Relaxed structures: amorphous Ta53Al47 oxide

A learned potential made each cell by melting and quenching, and DFT then relaxed it at 0 K.

A cell of the glass, with its volume free (Al15O65Ta17), relaxed in r2SCAN+rVV10:
97
Lattice="10.8313 0 0 0 10.8313 0 0 0 10.8313" pbc="T T T"
Ta 2.714 4.299 0.013
O 7.684 8.027 0.385
Al 8.334 1.479 0.645
O 5.471 7.329 0.589
O 1.257 9.229 0.683
Ta 5.233 0.333 0.908
O 1.117 3.47 1.014
Al 3.947 8.034 1.004
O 6.508 4.667 1.114
O 0.849 0.839 1.239
O 6.951 0.635 1.433
O 3.557 3.875 1.587
Ta 6.875 6.398 1.601
O 9.406 2.368 1.689
O 9.696 9.151 1.717
O 8.792 6.328 1.915
O 4.39 9.505 1.887
O 3.037 7.157 2.205
O 3.866 0.935 2.318
Ta 0.259 2.631 2.412
Ta 0.304 10.214 2.588
Al 3.698 2.669 2.778
O 0.479 7.16 3.14
Ta 9.454 7.577 3.133
O 6.344 6.421 3.317
O 1.931 9.612 3.297
O 7.811 8.621 3.356
O 0.05 0.969 3.526
O 5.193 2.854 3.507
O 10.618 4.088 3.58
O 2.19 2.562 3.706
Ta 3.821 10.22 3.704
Ta 2.258 7.359 3.866
O 10.216 9.357 4.09
O 7.794 4.315 4.205
O 5.578 10.168 4.248
Al 6.231 3.627 4.538
O 8.933 6.508 4.634
O 3.617 8.515 4.597
O 2.713 5.773 4.684
O 8.019 0.335 4.757
Ta 9.548 4.547 5.036
Ta 7.22 9.413 4.952
Al 7.017 6.159 5.057
O 3.489 0.578 5.338
Al 2.55 2.212 5.402
O 5.591 5.069 5.382
O 6.627 7.759 5.668
O 9.367 2.729 5.782
Al 3.905 5.16 5.817
Al 7.967 1.597 5.903
O 6.442 2.454 5.899
O 0.718 8.05 5.891
Al 10.428 9.426 5.851
O 3.734 3.386 6.099
O 0.005 5.308 6.212
O 8.738 9.223 6.42
O 1.229 2.439 6.506
O 0.04 0.107 6.588
O 8.017 5.216 6.556
O 6.292 10.323 6.802
Al 4.546 10.658 6.757
Al 5.118 2.73 7.016
Al 0.451 6.809 7.076
O 3.698 6.186 7.194
Ta 10.517 1.806 7.318
O 3.68 9.279 7.365
O 8.52 0.997 7.499
Al 7.862 10.179 7.649
O 4.364 1.287 7.766
Ta 8.858 5.166 8.201
O 9.915 6.698 8.214
O 5.753 3.555 8.346
O 9.769 3.569 8.255
Ta 3.78 7.682 8.278
O 1.63 7.329 8.367
O 5.559 7.634 8.742
O 0.249 1.402 9.096
O 7.836 9.297 9.167
Al 3.61 1.612 9.337
O 0.027 9.388 9.368
O 2.597 3.007 9.486
O 7.518 5.279 9.538
O 2.659 0.219 9.823
Ta 6.231 3.933 10.113
Al 6.36 8.429 10.068
O 4.443 4.847 10.216
Ta 1.154 7.669 10.229
O 3.204 8.048 10.207
Ta 0.873 0.109 10.291
O 7.47 2.55 10.406
O 5.465 9.919 10.387
O 4.839 1.827 10.613
Ta 9.21 9.033 10.604
O 1.679 5.926 10.723
O 9.365 0.143 10.808
O 10.21 7.377 10.762
